Relaxed structures: In0.1875Al0.8125As0.0625P0.9375/In0.5625Al0.375Ga0.0625P on In0.1875Al0.8125As0.0625P0.9375(001)

Each layer is strained to the substrate's lattice, and an alloy is one quasirandom cell.

Bulk In0.1875Al0.8125As0.0625P0.9375, strained in its (001) plane (13 Al, 1 As, 3 In and 15 P atoms), relaxed in r2SCAN+rVV10:
32
Lattice="7.856 0 0 0 7.856 0 0 0 11.091" pbc="T T T"
In 0.019 0.018 0.729
Al 3.908 0.016 0.735
Al 0.016 3.908 0.713
Al 3.914 3.913 0.719
P 1.975 3.914 2.08
P 5.882 3.927 2.057
P 2.063 0.007 2.189
P 5.795 0 2.167
Al 1.993 1.986 3.456
Al 5.858 1.995 3.461
Al 1.995 5.865 3.458
Al 5.861 5.861 3.464
P 0.013 2.054 4.73
P 3.908 1.969 4.842
P 0.007 5.807 4.751
P 3.92 5.892 4.863
In 0.02 0.015 6.215
Al 3.906 0.017 6.222
Al 0.064 3.918 6.169
Al 3.872 3.919 6.181
As 5.89 3.827 7.509
P 5.793 0.098 7.624
P 1.977 3.929 7.604
P 2.062 7.854 7.712
Al 1.994 1.991 9.012
Al 5.861 1.959 9.048
Al 1.997 5.864 9.015
In 5.859 5.893 9.046
P 0.006 2.055 10.324
P 3.919 1.969 10.434
P 0.105 5.797 10.41
P 3.82 5.889 10.52

Bulk In0.5625Al0.375Ga0.0625P, strained in its (001) plane (6 Al, 1 Ga, 9 In and 16 P atoms), relaxed in r2SCAN+rVV10:
32
Lattice="7.856 0 0 0 7.856 0 0 0 11.6636" pbc="T T T"
Al 3.947 0.055 0.705
In 7.832 0.057 0.704
In 3.949 3.867 0.704
In 7.829 3.861 0.702
P 2.07 0.016 2.096
P 5.781 0.112 2.194
P 1.959 3.924 2.213
P 5.889 3.82 2.309
In 1.996 1.931 3.7
Ga 5.856 1.932 3.696
In 2.001 5.934 3.703
In 5.857 5.927 3.701
P 7.757 1.851 5.081
P 4.024 1.962 5.192
P 0.002 5.998 5.221
P 3.93 5.891 5.333
Al 3.944 0.045 6.584
Al 7.839 0.048 6.579
Al 3.945 3.881 6.59
In 7.841 3.877 6.587
P 1.965 0.117 7.903
P 5.891 0.102 7.929
P 2.075 3.823 8.017
P 5.781 3.83 8.042
Al 1.997 1.933 9.417
Al 5.861 1.93 9.421
In 2.006 5.931 9.42
In 5.858 5.928 9.42
P 7.855 1.958 10.699
P 3.93 1.848 10.817
P 7.849 5.887 10.909
P 3.945 5.996 11.029

A superlattice of the two layers (27 Al, 1 As, 2 Ga, 19 In and 47 P atoms), relaxed in r2SCAN:
96
Lattice="7.856 0 0 0 7.856 0 0 0 34.1355" pbc="T T T"
Al 3.952 3.923 0.744
Al 7.828 3.918 0.739
Al 3.961 0.012 0.787
In 7.826 0.013 0.784
P 1.974 3.917 2.062
P 5.878 3.933 2.127
P 2.063 0.005 2.182
P 5.793 7.855 2.266
Al 1.994 1.989 3.453
Al 5.858 2.003 3.521
Al 1.996 5.864 3.46
Al 5.861 5.856 3.529
P 0.029 2.056 4.754
P 0.023 5.806 4.779
P 3.892 1.971 4.867
P 3.904 5.891 4.892
In 0.027 0.016 6.238
Al 3.899 0.018 6.247
Al 0.073 3.917 6.19
Al 3.862 3.918 6.203
As 5.89 3.826 7.517
P 5.793 0.097 7.641
P 1.976 3.928 7.624
P 2.061 7.854 7.739
Al 1.992 1.995 9.026
Al 1.995 5.857 9.03
Al 5.86 1.962 9.061
In 5.857 5.886 9.06
P 0.008 2.064 10.334
P 3.914 1.978 10.441
P 0.108 5.787 10.422
P 3.814 5.878 10.53
In 0.034 0.018 11.81
Al 3.897 0.016 11.809
Al 0.023 3.907 11.828
Al 3.906 3.911 11.834
P 5.793 0 13.204
P 1.976 3.911 13.218
P 5.882 3.924 13.157
P 2.069 0.01 13.282
Al 5.859 1.965 14.521
Al 5.862 5.888 14.517
Al 1.996 1.968 14.583
Al 1.999 5.884 14.575
P 7.838 1.964 15.804
P 7.833 5.888 15.813
P 3.947 1.895 15.923
P 3.959 5.961 15.932
Al 3.955 0.009 17.35
In 7.822 0.005 17.379
In 3.958 3.92 17.421
In 7.816 3.918 17.382
P 2.077 7.839 18.747
P 5.773 0.081 18.864
P 1.948 3.949 18.892
P 5.898 3.842 19.008
In 1.995 1.923 20.337
Ga 5.856 1.923 20.355
In 2.002 5.94 20.397
In 5.858 5.932 20.406
P 7.763 1.844 21.736
P 4.017 1.959 21.846
P 0.005 5.997 21.912
P 3.926 5.89 22.023
Al 7.84 0.053 23.249
Al 3.942 0.051 23.252
Al 3.943 3.872 23.26
In 7.843 3.866 23.257
P 1.964 0.12 24.566
P 5.891 0.107 24.588
P 2.076 3.821 24.689
P 5.78 3.828 24.711
Al 1.996 1.928 26.08
Al 5.861 1.926 26.084
In 2.006 5.937 26.085
In 5.859 5.935 26.082
P 7.855 1.953 27.356
P 3.929 1.828 27.472
P 7.849 5.891 27.576
P 3.945 6.018 27.695
In 7.836 0.063 29.035
In 3.943 3.862 28.98
In 7.83 3.853 29.019
Al 3.946 0.064 29.061
P 2.058 0.036 30.452
P 5.798 0.13 30.541
P 1.977 3.907 30.504
P 5.865 3.807 30.589
Ga 5.857 1.965 32.036
In 2.002 5.907 31.997
In 5.857 5.902 31.978
In 1.997 1.962 32.056
P 7.751 2.044 33.438
P 7.849 5.81 33.492
P 4.033 1.955 33.551
P 3.939 5.91 33.606
